Relaxed structures: P63mc MoN(10-10) on Cmcm TiSi2(010)

2 cells of MoN(10-10) on 5 of TiSi2(010), with [1-21-3] along [201]; the film is strained by −0.9% and −2.0% in the plane and +2.1% along its normal. The learned potential PET-MAD placed the film on the substrate, for up to three pairs of terminations. DFT then relaxed up to 6 Å on each side of the interface, with the rest of the substrate held and the rest of the film rigid, and the same atoms of each slab alone.

The interface (48 Mo, 48 N, 40 Si and 20 Ti atoms), relaxed in r2SCAN+rVV10:
156
Lattice="-7.0448 3.5634 0 -3.5224 -7.1268 0 0 0 40.32" pbc="T T F"
Si -3.527 -6.234 6.615
Si -8.808 -4.448 6.631
Si -5.286 -4.448 6.631
Si -7.049 -2.671 6.615
Si -3.527 -2.671 6.615
Si -8.808 -0.885 6.631
Si -5.286 -0.885 6.631
Si -1.763 -0.885 6.631
Si -7.049 0.892 6.615
Si -3.527 0.892 6.615
Ti -8.809 -2.671 8.645
Ti -5.286 -2.671 8.645
Ti -1.764 -2.672 8.645
Ti -5.286 0.892 8.645
Ti -1.764 0.892 8.645
Si -7.048 -4.452 9.132
Si -3.525 -4.452 9.132
Si -7.048 -0.889 9.132
Si -3.525 -0.889 9.132
Si -7.048 2.674 9.132
Si -3.523 -6.236 10.749
Si -7.045 -2.673 10.749
Si -3.523 -2.673 10.749
Si -7.045 0.89 10.749
Si -3.523 0.89 10.749
Ti -5.284 -4.454 11.369
Ti -8.806 -0.891 11.369
Ti -5.284 -0.891 11.369
Ti -1.761 -0.891 11.369
Ti -5.284 2.673 11.369
Si -8.803 -2.675 13.334
Si -1.763 -2.672 13.337
Si -5.288 -6.226 13.358
Si -7.037 -4.463 13.372
Si -3.532 -4.447 13.365
Si -5.283 -2.673 13.35
Si -7.032 -0.896 13.359
Si -3.53 -0.889 13.374
Si -5.281 0.882 13.352
Si -7.046 2.677 13.359
Ti -3.532 -6.2 15.336
Ti -7.061 -2.695 15.299
Ti -3.494 -2.661 15.321
Ti -7.032 0.864 15.34
Ti -3.528 0.888 15.375
Si -8.778 -0.9 15.912
Si -1.744 -0.849 15.914
Si -5.312 2.64 15.902
Si -5.283 -4.272 16.239
Si -5.3 -1.079 16.24
Si -8.75 -2.744 17.41
Si -1.757 -2.621 17.412
Si -5.191 -6.207 17.55
Si -5.405 0.87 17.497
Ti -3.317 -4.544 18.073
Ti -7.181 -0.834 18.148
Ti -7.071 2.69 18.136
Ti -7.164 -4.584 18.168
Ti -3.425 -0.8 18.178
Si -5.337 -2.782 18.665
N -8.831 -1.01 19.666
N -3.566 0.769 19.696
N -8.114 -3.828 19.87
N -2.817 -1.895 19.869
Mo -5.549 1.486 20.163
Mo -3.684 -3.79 20.54
Mo -9.917 -2.698 20.463
Mo -4.65 -1.039 20.508
Mo -8.114 0.807 20.65
Mo -7.204 -2.076 20.677
Mo -1.907 -0.242 20.686
Mo -6.382 -4.571 20.776
N -4.556 -5.504 21.401
N -6.304 -0.162 21.414
N -7.087 2.552 21.417
N -5.376 -2.835 21.542
N -8.635 -2.442 22.233
N -2.458 -3.316 22.253
N -3.35 -0.663 22.26
N -4.234 2 22.274
Mo -1.514 -1.522 22.932
Mo -7.69 -0.628 22.941
Mo -6.826 -3.31 23.002
Mo -2.405 1.135 22.968
Mo -3.271 -5.096 23.168
Mo -4.177 -2.425 23.247
Mo -5.046 0.237 23.197
Mo -5.937 2.929 23.224
N -0.718 0.236 23.943
N -6.885 1.116 23.947
N -5.124 -4.238 23.959
N -6.015 -1.545 23.96
N -8.905 -1.048 24.729
N -3.625 0.734 24.737
N -8.047 -3.726 24.784
N -2.738 -1.932 24.768
Mo -3.688 -3.766 25.47
Mo -9.884 -2.831 25.465
Mo -4.6 -1.049 25.465
Mo -5.449 1.579 25.47
Mo -6.33 -4.656 25.754
Mo -7.241 -1.945 25.761
Mo -1.957 -0.163 25.761
Mo -8.091 0.689 25.754
N -4.499 -5.506 26.499
N -5.384 -2.822 26.473
N -6.26 -0.161 26.499
N -7.145 2.523 26.473
N -2.522 -3.358 27.268
N -8.645 -2.439 27.27
N -3.362 -0.657 27.27
N -4.283 1.987 27.268
Mo -6.8 -3.364 27.992
Mo -1.516 -1.582 27.992
Mo -7.71 -0.6 28.014
Mo -2.427 1.182 28.014
Mo -3.278 -5.144 28.302
Mo -4.187 -2.382 28.282
Mo -5.04 0.201 28.302
Mo -5.949 2.963 28.282
N -5.085 -4.214 29.028
N -6.026 -1.567 29.035
N -0.742 0.215 29.035
N -6.846 1.131 29.028
N -8.037 -3.733 29.798
N -2.753 -1.952 29.798
N -8.926 -1.058 29.807
N -3.643 0.724 29.807
Mo -3.683 -3.735 30.623
Mo -9.852 -2.869 30.608
Mo -4.569 -1.087 30.608
Mo -5.445 1.61 30.623
Mo -6.374 -4.658 30.764
Mo -7.267 -1.984 30.773
Mo -1.983 -0.202 30.773
Mo -8.136 0.687 30.764
N -4.563 -5.529 31.484
N -5.45 -2.859 31.487
N -6.324 -0.184 31.484
N -7.211 2.486 31.487
N -2.376 -3.308 32.485
N -8.597 -2.436 32.507
N -3.313 -0.655 32.507
N -4.137 2.037 32.485
Mo -6.759 -3.267 33.038
Mo -1.475 -1.485 33.038
Mo -7.616 -0.657 33.037
Mo -2.332 1.125 33.037
Mo -3.391 -5.072 33.068
Mo -4.234 -2.523 33.071
Mo -5.152 0.273 33.068
Mo -5.996 2.822 33.071
N -5.055 -4.214 33.833
N -5.859 -1.517 33.807
N -0.575 0.265 33.807
N -6.816 1.131 33.833

The strained slab of P63mc MoN(10-10) alone (48 Mo and 48 N atoms), relaxed in r2SCAN+rVV10:
96
Lattice="-7.0448 3.5634 0 -3.5224 -7.1268 0 0 0 28" pbc="T T F"
N -7.954 -3.688 6.979
N -2.67 -1.906 6.979
N -8.93 -1.048 7.04
N -3.646 0.734 7.04
Mo -3.586 -3.57 7.749
Mo -9.681 -2.911 7.746
Mo -4.397 -1.129 7.746
Mo -5.348 1.775 7.749
Mo -6.305 -4.651 7.862
Mo -7.208 -1.913 7.86
Mo -1.925 -0.131 7.86
Mo -8.066 0.694 7.862
N -4.456 -5.477 8.396
N -6.217 -0.132 8.396
N -5.409 -2.831 8.504
N -7.17 2.514 8.504
N -2.365 -3.29 9.414
N -8.526 -2.398 9.41
N -3.242 -0.616 9.41
N -4.126 2.055 9.414
Mo -5.825 -5.938 10.105
Mo -6.717 -3.278 10.118
Mo -1.434 -1.496 10.118
Mo -7.586 -0.593 10.105
Mo -3.212 -5.072 10.243
Mo -4.974 0.273 10.243
Mo -9.383 -4.159 10.266
Mo -4.099 -2.377 10.266
N -5.048 -4.196 11.087
N -5.934 -1.521 11.088
N -0.65 0.261 11.088
N -6.809 1.149 11.087
N -8.841 -1.021 11.847
N -3.558 0.76 11.847
N -7.979 -3.701 11.894
N -2.695 -1.919 11.894
Mo -3.621 -3.739 12.589
Mo -9.817 -2.804 12.584
Mo -4.534 -1.022 12.584
Mo -5.383 1.606 12.589
Mo -6.263 -4.629 12.873
Mo -7.174 -1.918 12.881
Mo -1.891 -0.136 12.881
Mo -8.025 0.716 12.873
N -4.433 -5.479 13.618
N -5.317 -2.795 13.592
N -6.194 -0.134 13.618
N -7.079 2.55 13.592
N -2.455 -3.331 14.388
N -8.579 -2.412 14.389
N -3.295 -0.63 14.389
N -4.216 2.014 14.388
Mo -5.883 -5.918 15.133
Mo -6.733 -3.337 15.111
Mo -1.449 -1.555 15.111
Mo -7.644 -0.573 15.133
Mo -3.212 -5.117 15.421
Mo -9.404 -4.137 15.402
Mo -4.121 -2.355 15.402
Mo -4.973 0.228 15.421
N -5.018 -4.187 16.147
N -6.78 1.158 16.147
N -5.959 -1.54 16.155
N -0.676 0.241 16.155
N -7.97 -3.706 16.917
N -2.686 -1.925 16.917
N -8.86 -1.031 16.926
N -3.576 0.751 16.926
Mo -3.617 -3.708 17.742
Mo -9.786 -2.842 17.727
Mo -4.502 -1.06 17.727
Mo -5.378 1.637 17.742
Mo -6.308 -4.631 17.883
Mo -7.2 -1.957 17.892
Mo -1.917 -0.175 17.892
Mo -8.069 0.714 17.883
N -4.497 -5.502 18.604
N -5.384 -2.832 18.606
N -6.258 -0.157 18.604
N -7.145 2.513 18.606
N -7.593 -5.063 19.605
N -2.31 -3.282 19.605
N -8.53 -2.409 19.626
N -3.246 -0.628 19.626
Mo -5.788 -5.975 20.156
Mo -3.325 -5.045 20.187
Mo -6.692 -3.24 20.158
Mo -4.168 -2.496 20.19
Mo -1.409 -1.458 20.158
Mo -7.549 -0.63 20.156
Mo -5.086 0.3 20.187
Mo -5.929 2.849 20.19
N -4.031 -6.835 20.926
N -5.792 -1.49 20.926
N -4.989 -4.187 20.952
N -6.75 1.158 20.952

The strained slab of P63mc MoN(10-10) alone (48 Mo and 48 N atoms), relaxed in r2SCAN+rVV10:
96
Lattice="-7.0448 3.5634 0 -3.5224 -7.1268 0 0 0 28" pbc="T T F"
N -7.781 -3.39 7.042
N -2.497 -1.609 7.042
N -8.76 -0.755 6.983
N -3.477 1.027 6.983
Mo -6.082 -4.435 7.741
Mo -7.844 0.91 7.742
Mo -7.034 -1.523 7.758
Mo -1.75 0.259 7.758
Mo -3.367 -3.343 7.862
Mo -9.505 -2.533 7.862
Mo -4.221 -0.751 7.862
Mo -5.128 2.002 7.862
N -5.22 -2.528 8.407
N -6.981 2.817 8.407
N -4.255 -5.167 8.502
N -6.016 0.178 8.502
N -7.308 -4.717 9.407
N -2.024 -2.936 9.407
N -8.183 -2.047 9.419
N -2.9 -0.265 9.419
Mo -2.949 -4.729 10.118
Mo -9.132 -3.845 10.109
Mo -3.848 -2.063 10.109
Mo -4.71 0.616 10.118
Mo -6.448 -2.966 10.243
Mo -1.165 -1.184 10.243
Mo -5.577 -5.604 10.271
Mo -7.339 -0.259 10.271
N -3.739 -6.481 11.082
N -4.614 -3.814 11.098
N -5.5 -1.136 11.082
N -6.375 1.531 11.098
N -7.889 -3.427 11.862
N -2.606 -1.645 11.862
N -8.717 -0.728 11.883
N -3.433 1.054 11.883
Mo -6.046 -4.238 12.6
Mo -6.897 -1.656 12.578
Mo -1.613 0.125 12.578
Mo -7.808 1.107 12.6
Mo -3.376 -3.436 12.887
Mo -9.568 -2.456 12.868
Mo -4.285 -0.674 12.868
Mo -5.137 1.909 12.887
N -4.38 -5.213 13.612
N -5.22 -2.512 13.613
N -6.141 0.132 13.612
N -6.981 2.833 13.613
N -7.243 -4.679 14.407
N -1.959 -2.897 14.407
N -8.117 -2.017 14.38
N -2.833 -0.235 14.38
Mo -2.905 -4.731 15.126
Mo -9.1 -3.796 15.121
Mo -3.817 -2.014 15.121
Mo -4.666 0.614 15.126
Mo -5.547 -5.621 15.41
Mo -6.458 -2.91 15.418
Mo -1.174 -1.128 15.418
Mo -7.308 -0.276 15.41
N -4.631 -3.803 16.141
N -6.392 1.542 16.141
N -3.735 -6.472 16.167
N -5.496 -1.127 16.167
N -7.847 -3.403 16.928
N -2.563 -1.621 16.928
N -8.755 -0.744 16.928
N -3.471 1.038 16.928
Mo -6.042 -4.31 17.734
Mo -6.934 -1.587 17.738
Mo -1.651 0.195 17.738
Mo -7.803 1.035 17.734
Mo -3.365 -3.353 17.886
Mo -9.508 -2.511 17.895
Mo -4.225 -0.73 17.895
Mo -5.126 1.992 17.886
N -4.27 -5.169 18.604
N -5.185 -2.512 18.611
N -6.032 0.176 18.604
N -6.946 2.833 18.611
N -7.351 -4.726 19.608
N -2.068 -2.944 19.608
N -8.188 -2.039 19.63
N -2.905 -0.257 19.63
Mo -5.492 -5.524 20.185
Mo -2.978 -4.759 20.159
Mo -9.163 -3.822 20.163
Mo -6.344 -2.959 20.194
Mo -3.88 -2.04 20.163
Mo -1.06 -1.178 20.194
Mo -7.253 -0.179 20.185
Mo -4.739 0.586 20.159
N -3.873 -6.522 20.931
N -5.635 -1.177 20.931
N -4.685 -3.827 20.954
N -6.446 1.518 20.954

The interface (48 Mo, 48 N, 40 Si and 20 Ti atoms), relaxed in r2SCAN+rVV10:
156
Lattice="-7.0448 3.5634 0 -3.5224 -7.1268 0 0 0 40.32" pbc="T T F"
Si -8.805 -2.675 6.502
Si -5.283 -2.675 6.502
Si -1.76 -2.675 6.502
Si -5.283 0.889 6.502
Si -1.76 0.889 6.502
Ti -7.045 -4.455 7.092
Ti -3.522 -4.455 7.092
Ti -7.045 -0.892 7.092
Ti -3.522 -0.892 7.092
Ti -7.045 2.671 7.092
Si -3.52 -6.234 9.044
Si -7.043 -2.67 9.044
Si -3.52 -2.67 9.044
Si -7.043 0.893 9.044
Si -3.52 0.893 9.044
Si -8.805 -4.452 9.066
Si -5.282 -4.452 9.066
Si -8.805 -0.889 9.066
Si -5.282 -0.889 9.066
Si -1.76 -0.889 9.066
Ti -8.806 -2.672 11.062
Ti -5.284 -2.672 11.062
Ti -1.761 -2.672 11.062
Ti -5.284 0.891 11.062
Ti -1.761 0.891 11.062
Si -7.045 -4.454 11.634
Si -3.522 -4.454 11.634
Si -7.045 -0.891 11.634
Si -3.522 -0.891 11.634
Si -7.045 2.673 11.634
Si -3.522 -6.236 13.21
Si -7.045 -2.673 13.21
Si -3.522 -2.673 13.21
Si -7.045 0.891 13.21
Si -3.522 0.891 13.21
Ti -8.796 -4.455 13.759
Ti -5.285 -4.459 13.789
Ti -8.815 -0.895 13.771
Ti -5.277 -0.896 13.775
Ti -1.768 -0.888 13.773
Si -7.041 -4.48 15.8
Si -3.522 -4.441 15.821
Si -8.789 -2.679 15.77
Si -5.261 -2.671 15.8
Si -1.781 -2.674 15.764
Si -7.046 -0.9 15.777
Si -3.519 -0.898 15.815
Si -5.294 0.881 15.752
Si -1.747 0.88 15.793
Si -7.031 2.682 15.753
Ti -7.131 0.914 17.622
Ti -3.484 -6.169 17.741
Ti -6.976 -2.742 17.733
Ti -3.56 0.786 17.818
Ti -3.525 -2.624 17.896
Si -5.307 2.654 18.272
Si -5.414 -4.582 18.455
Si -8.628 -1.093 18.554
Si -1.488 -0.82 18.557
Si -5.52 -0.664 18.552
N -2.769 -5.26 19.813
N -4.439 0.174 19.823
N -3.761 -2.569 19.898
N -5.537 2.733 20.003
Mo -7.109 -5.035 20.357
Mo -1.911 -3.237 20.556
Mo -2.758 -0.856 20.621
Mo -8.025 -2.651 20.693
Mo -3.699 -6.927 20.779
Mo -4.469 -4.356 20.813
Mo -5.417 -1.624 20.847
Mo -6.233 0.939 20.812
N -6.289 -3.417 21.55
N -7.269 -0.785 21.483
N -2.02 1.022 21.468
N -1.018 -1.638 21.578
N -3.034 -3.837 22.347
N -4.825 1.502 22.343
N -9.325 -2.967 22.359
N -4.033 -1.199 22.383
Mo -4.081 -5.617 23.041
Mo -4.904 -3.042 23.102
Mo -5.839 -0.277 23.06
Mo -6.671 2.327 23.075
Mo -7.592 -3.816 23.312
Mo -2.296 -2.044 23.335
Mo -8.43 -1.26 23.277
Mo -3.163 0.526 23.296
N -5.76 -4.747 24.064
N -6.587 -2.06 24.068
N -1.311 -0.271 24.059
N -7.512 0.6 24.06
N -2.853 -5.242 24.833
N -8.961 -4.33 24.863
N -3.679 -2.545 24.875
N -4.612 0.105 24.852
Mo -7.14 -5.256 25.562
Mo -1.856 -3.474 25.562
Mo -8.051 -2.492 25.584
Mo -2.767 -0.71 25.584
Mo -3.619 -7.036 25.872
Mo -4.528 -4.274 25.852
Mo -5.38 -1.691 25.872
Mo -6.289 1.072 25.852
N -5.463 -6.112 26.597
N -6.384 -3.467 26.597
N -1.101 -1.686 26.597
N -7.224 -0.766 26.597
N -3.076 -3.834 27.365
N -9.247 -2.933 27.391
N -3.963 -1.151 27.391
N -4.837 1.511 27.365
Mo -4.06 -5.613 28.105
Mo -4.909 -2.985 28.111
Mo -5.821 -0.268 28.105
Mo -6.67 2.36 28.111
Mo -7.551 -3.875 28.395
Mo -2.267 -2.094 28.395
Mo -8.462 -1.164 28.402
Mo -3.178 0.618 28.402
N -6.636 -2.057 29.125
N -1.352 -0.276 29.125
N -5.739 -4.726 29.151
N -7.5 0.619 29.151
N -2.806 -5.22 29.912
N -8.998 -4.344 29.913
N -3.714 -2.562 29.913
N -4.567 0.125 29.912
Mo -7.178 -5.186 30.722
Mo -1.894 -3.404 30.722
Mo -8.046 -2.564 30.719
Mo -2.762 -0.782 30.719
Mo -3.608 -6.952 30.87
Mo -4.468 -4.329 30.88
Mo -5.369 -1.607 30.87
Mo -6.229 1.016 30.88
N -5.428 -6.111 31.596
N -6.275 -3.423 31.589
N -0.991 -1.641 31.589
N -7.189 -0.766 31.596
N -3.148 -3.857 32.614
N -9.356 -2.98 32.593
N -4.072 -1.198 32.593
N -4.909 1.489 32.614
Mo -4.123 -5.639 33.148
Mo -4.982 -3.013 33.143
Mo -5.884 -0.294 33.148
Mo -6.743 2.332 33.143
Mo -7.496 -3.778 33.17
Mo -2.213 -1.996 33.17
Mo -8.348 -1.214 33.178
Mo -3.064 0.568 33.178
N -5.878 -4.776 33.915
N -6.689 -2.082 33.938
N -1.405 -0.3 33.938
N -7.639 0.569 33.915
